Relaxed structures from a DFT study of gaseous Ru(dmbd)(CO)2; name: dicarbonyl(2,3-dimethylbutadiene)ruthenium

They can include metastable forms and fragments. An ion may have rearranged or come apart. Learned potentials proposed many of the starting structures.

The cation of Ru(dmbd)(CO)2 (8 C, 10 H, 2 O and 1 Ru atoms, charge +1, doublet), relaxed in ωB97X-D3(BJ):
21
pbc="F F F"
Ru -0.875 -1.043 0.007
C 1.362 -1.321 0.003
C 1.069 0.022 -0.202
C 1.47 0.708 -1.483
C 0.215 0.744 0.763
C -0.237 2.146 0.44
C -0.291 0.077 1.873
H 1.397 -1.782 0.996
H 1.885 -1.869 -0.785
H 2.178 1.519 -1.248
H 1.971 0.006 -2.163
H 0.617 1.161 -2.007
H -0.977 2.498 1.17
H 0.633 2.821 0.483
H -0.665 2.23 -0.569
H 0.21 -0.778 2.339
H -1.024 0.588 2.503
C -1.114 -2.428 -1.353
O -1.22 -3.241 -2.131
C -2.762 -1.037 0.517
O -3.843 -1.022 0.847

The anion of Ru(dmbd)(CO)2 (8 C, 10 H, 2 O and 1 Ru atoms, charge -1, doublet), relaxed in ωB97X-D3(BJ):
21
pbc="F F F"
Ru -0.898 -0.81 -0.689
C 0.32 0.796 -1.509
C 0.407 0.807 -0.062
C -0.029 2.023 0.724
C 0.842 -0.4 0.566
C 0.914 -0.557 2.068
C 1.155 -1.511 -0.308
H 1.145 0.383 -2.101
H -0.145 1.676 -1.969
H 0.837 2.667 0.971
H -0.729 2.624 0.123
H -0.538 1.762 1.663
H 0.787 -1.617 2.34
H 1.901 -0.232 2.451
H 0.14 0.019 2.596
H 1.774 -1.343 -1.198
H 1.36 -2.468 0.189
C -1.435 -1.918 -2.091
O -1.72 -2.57 -3.015
C -2.541 0.043 -0.435
O -3.546 0.626 -0.315
